Relaxed surfaces of PtO2 (P63mc)

Miller indices refer to the conventional cell with roughly a = 3.1 Å, c = 8.6 Å. A slab's termination, or an adsorbate's site, needn't be the most stable one. Unless it was free, the lattice is the bulk crystal's, which may come from another functional.

A (0001) slab (8 O and 4 Pt atoms), relaxed in r2SCAN+rVV10 with the first 6 atoms held:
12
Lattice="3.1185 0 0 -1.5592 2.7007 0 0 0 28.4566" pbc="T T F"
O 1.559 0.9 11.233
Pt 0 1.8 12.165
O 0 0 13.1
O 0 1.8 15.357
Pt 1.559 0.9 16.289
O 0 0 17.223
O 0 1.8 7.095
Pt 1.559 0.9 8.034
O 0 0 8.969
O 1.559 0.9 19.488
Pt 0 1.8 20.419
O 0 0 21.356

A (10-10) slab (20 O and 10 Pt atoms), relaxed in r2SCAN+rVV10:
30
Lattice="3.1185 0 0 0 8.2468 0 0 0 27.7233" pbc="T T F"
O 0 0.781 6.962
Pt 1.559 0.098 7.905
O 1.559 3.394 7.967
O 0 7.39 8.838
Pt 0 4.087 8.912
O 1.559 0.941 9.749
O 1.559 5.021 9.862
Pt 0 0.021 10.652
O 0 3.196 10.726
Pt 1.559 4.102 11.646
O 1.559 7.345 11.553
O 0 0.95 12.477
O 0 5.029 12.539
Pt 1.559 0.005 13.365
O 1.559 3.183 13.477
O 0 7.306 14.246
Pt 0 4.128 14.359
O 1.559 0.906 15.184
O 1.559 5.074 15.246
Pt 0 8.226 16.077
O 0 3.221 16.17
O 1.559 7.32 16.998
Pt 1.559 4.145 17.071
O 0 0.897 17.861
O 0 5.065 17.975
Pt 1.559 8.21 18.811
O 1.559 3.267 18.886
Pt 0 4.221 19.818
O 0 7.517 19.756
O 1.559 4.904 20.761

A (10-13) slab (24 O and 12 Pt atoms), relaxed in r2SCAN+rVV10 with the first 14 atoms held:
36
Lattice="3.1185 0 0 1.5592 11.5608 0 0 0 26.4449" pbc="T T F"
O 3.118 9.42 10.963
O 1.559 11.383 11.629
Pt 1.559 9.454 12.258
O 1.559 2.063 12.568
Pt 3.118 3.359 12.579
O 1.559 4.656 12.592
O 1.559 7.528 12.889
O 3.118 9.49 13.555
Pt 3.118 7.562 14.185
O 3.118 0.17 14.495
Pt 1.559 1.466 14.506
O 3.118 2.763 14.519
O 3.118 5.635 14.816
O 1.559 7.597 15.482
O 1.559 2.038 7.311
Pt 3.118 1.793 8.447
O 1.559 8.424 8.58
O 1.559 5.93 8.752
Pt 3.118 7.266 8.761
O 1.559 11.406 9.042
O 1.559 1.729 9.768
Pt 3.118 11.37 10.338
O 3.118 4 10.636
Pt 1.559 5.289 10.66
O 3.118 6.576 10.667
Pt 1.559 5.64 16.106
O 3.118 9.817 16.401
Pt 1.559 11.099 16.424
O 1.559 0.835 16.453
O 1.559 3.724 16.679
O 3.118 5.597 17.396
Pt 3.118 3.641 17.994
Pt 3.118 9.088 18.293
O 1.559 10.423 18.321
O 1.559 7.932 18.467
O 1.559 3.375 19.122

A (10-12) slab (24 O and 12 Pt atoms), relaxed in r2SCAN+rVV10 with the first 15 atoms held:
36
Lattice="3.1185 0 0 0 9.8582 0 0 0 28.0449" pbc="T T F"
O 1.559 9.075 11.628
O 0 1.271 11.898
O 1.559 6.2 11.898
Pt 0 4.925 12.139
O 1.559 3.652 12.382
Pt 0 9.361 12.892
O 0 7.595 13.888
O 0 4.72 14.157
O 1.559 9.649 14.157
Pt 1.559 3.445 14.398
O 0 2.172 14.641
Pt 1.559 7.881 15.151
O 1.559 6.115 16.147
O 1.559 3.241 16.416
O 0 8.17 16.416
O 1.559 2.565 7.195
O 1.559 9.113 7.244
Pt 0 8.01 7.634
O 1.559 6.697 7.884
Pt 0 2.541 8.35
O 0 0.762 9.366
O 0 7.711 9.636
O 1.559 2.755 9.659
Pt 1.559 6.444 9.881
O 0 5.174 10.109
Pt 1.559 1.003 10.632
Pt 0 1.968 16.666
O 1.559 0.707 16.906
Pt 0 6.373 17.41
O 0 4.6 18.336
O 0 1.7 18.668
O 1.559 6.58 18.686
Pt 1.559 0.38 18.905
O 0 9.135 19.297
Pt 1.559 4.771 19.641
O 0 4.728 20.799
